Relaxed structures: Fm-3m Cu(100) on Fm-3m Co(100)

1 cell of Cu(100) on 1 of Co(100), with [01-1] along [011]; the film is strained by −1.9% and −1.9% in the plane and +2.4% along its normal. The learned potential PET-MAD placed the film on the substrate, for up to three pairs of terminations. DFT then relaxed up to 6 Å on each side of the interface, with the rest of the substrate held and the rest of the film rigid, and the same atoms of each slab alone.

The interface (Co7Cu7), relaxed in r2SCAN+rVV10:
14
Lattice="2.4765 0 0 0 2.4765 0 0 0 38.4" pbc="T T F"
Co 0 0 7.688
Co 1.238 1.238 9.439
Co 0 0 11.19
Co 1.238 1.238 12.941
Co 2.475 2.475 14.681
Co 1.235 1.236 16.42
Co 2.472 2.473 18.132
Cu 1.232 1.234 19.958
Cu 2.469 2.471 21.765
Cu 1.229 1.232 23.576
Cu 2.466 2.47 25.384
Cu 1.229 1.233 27.183
Cu 2.466 2.469 28.999
Cu 1.229 1.231 30.763

The slab of Fm-3m Co(100) alone (Co7), relaxed in r2SCAN+rVV10:
7
Lattice="2.4765 0 0 0 2.4765 0 0 0 24" pbc="T T F"
Co 0 0 6.747
Co 1.238 1.238 8.498
Co 0 0 10.249
Co 1.238 1.238 12
Co 0 0 13.75
Co 1.238 1.238 15.511
Co 0 0 17.215

The strained slab of Fm-3m Cu(100) alone (Cu7), relaxed in r2SCAN+rVV10:
7
Lattice="2.4765 0 0 0 2.4765 0 0 0 24" pbc="T T F"
Cu 1.233 1.237 6.62
Cu 2.471 2.475 8.386
Cu 1.23 1.235 10.201
Cu 2.471 2.473 12.001
Cu 1.234 1.236 13.8
Cu 2.471 2.472 15.616
Cu 1.234 1.234 17.38
